Relaxed point defects in NiRhPt2 (P4/mmm)

Each is one defect in a periodic cell, named by the atoms that it adds and removes. Nearby atoms may have rearranged, and its site needn't be the most stable one. Unless it was free, the lattice is the bulk crystal's, which may come from another functional.

One interstitial H atom (HNi8Pt16Rh8, net moment 21.6 μB), relaxed in r2SCAN with the lattice free:
33
Lattice="-5.4407 -5.4407 0 -5.4407 5.4407 0 16.322 0 -7.57" pbc="T T T"
Ni 10.872 -2.717 -7.561
Ni 5.431 -0.003 -7.561
Ni 8.158 -0.003 -7.561
Ni 8.158 2.724 -7.561
Pt 6.795 -4.08 -5.767
Pt 4.074 -1.36 -5.778
Pt 6.795 -1.363 -5.785
Pt 9.515 -1.36 -5.778
Pt 4.071 1.361 -5.785
Pt 6.795 1.361 -5.837
Pt 9.519 1.361 -5.785
Pt 6.795 4.085 -5.785
H 1.354 -4.08 -3.782
Rh -0.029 -2.697 -3.782
Rh 2.737 -2.697 -3.782
Rh -2.704 -0.022 -3.782
Rh 0.002 0.008 -3.782
Rh 2.707 0.008 -3.782
Rh 5.412 -0.022 -3.782
Rh 0.002 2.713 -3.782
Rh 2.707 2.713 -3.782
Pt -1.37 -4.08 -1.779
Pt -4.087 -1.363 -1.779
Pt -1.366 -1.36 -1.785
Pt 1.354 -1.356 -1.779
Pt -1.362 1.361 -1.779
Pt 1.354 1.361 -1.796
Pt -1.366 4.081 -1.785
Pt -4.087 1.361 -1.726
Ni -5.45 -0.003 -0.002
Ni -2.723 -0.003 -0.002
Ni -5.45 2.724 -0.002
Ni -2.723 2.724 -0.002
